Relaxed surfaces of Ir6Bi5S2 (R-3m)

Miller indices refer to the conventional cell with roughly a = 5.8 Å, c = 27.4 Å. A slab's termination, or an adsorbate's site, needn't be the most stable one. Unless it was free, the lattice is the bulk crystal's, which may come from another functional.

A (0001) slab (20 Bi, 24 Ir and 8 S atoms), relaxed in r2SCAN with the first 30 atoms held:
52
Lattice="5.7336 0 0 0 9.9309 0 0 0 34.1745" pbc="T T F"
Bi 0 3.31 12.068
Bi 2.867 8.276 12.068
Bi 0 0 12.249
Bi 2.867 4.965 12.249
Bi 2.867 1.655 13.98
Bi 0 6.621 13.98
Ir 0 1.737 14.779
Ir 1.362 4.097 14.779
Ir 4.371 4.097 14.779
Ir 2.867 6.703 14.779
Ir 1.505 9.062 14.779
Ir 4.229 9.062 14.779
S 0 0 16.176
S 2.867 4.965 16.176
Bi 0 3.31 17.087
Bi 2.867 8.276 17.087
S 2.867 1.655 17.998
S 0 6.621 17.998
Ir 1.362 2.524 19.395
Ir 4.371 2.524 19.395
Ir 0 4.883 19.395
Ir 1.505 7.489 19.395
Ir 4.229 7.489 19.395
Ir 2.867 9.849 19.395
Bi 0 0 20.195
Bi 2.867 4.965 20.195
Bi 2.867 1.655 21.925
Bi 0 6.621 21.925
Bi 0 3.31 22.106
Bi 2.867 8.276 22.106
Bi 0 0.064 7.366
S 2.867 8.055 8.098
S 0 3.529 8.178
Ir 1.403 9.122 9.437
Ir 4.331 9.122 9.437
Ir 0 1.661 9.469
Ir 1.549 4.208 9.619
Ir 4.185 4.208 9.619
Ir 2.867 6.464 9.614
Bi 2.867 1.646 10.266
Bi 0 6.64 10.317
Bi 0 0.009 23.909
Bi 2.867 4.946 23.858
Ir 0 5.122 24.56
Ir 1.318 7.378 24.555
Ir 4.416 7.378 24.555
Ir 1.464 2.464 24.737
Ir 4.27 2.464 24.737
Ir 2.867 9.925 24.706
S 2.867 8.057 25.997
S 0 3.531 26.076
Bi 2.867 1.591 26.809

A (0001) slab (10 Bi, 12 Ir and 4 S atoms), relaxed in r2SCAN with the first 14 atoms held:
26
Lattice="5.7336 0 0 -2.8668 4.9654 0 0 0 33.9933" pbc="T T F"
Bi 0 3.31 12.068
S 2.867 1.655 12.979
Ir -1.362 2.524 14.376
Ir 1.362 2.524 14.376
Ir 0 4.883 14.376
Bi 0 0 15.175
Bi 2.867 1.655 16.906
Bi 0 3.31 17.087
Bi 0 0 18.818
Ir 2.867 0.082 19.617
Ir 1.505 2.442 19.617
Ir 4.229 2.442 19.617
S 0 3.31 21.014
Bi 2.867 1.655 21.925
Bi 0 0 7.515
Bi 2.867 1.655 8.686
Ir 0 1.766 9.631
Ir -1.337 4.082 9.631
Ir 1.337 4.082 9.631
S 0 0 11.037
S 0 0 22.957
Ir 1.53 0.883 24.362
Ir 4.204 0.883 24.362
Ir 2.867 3.199 24.362
Bi 0 3.31 25.307
Bi 0 0 26.479
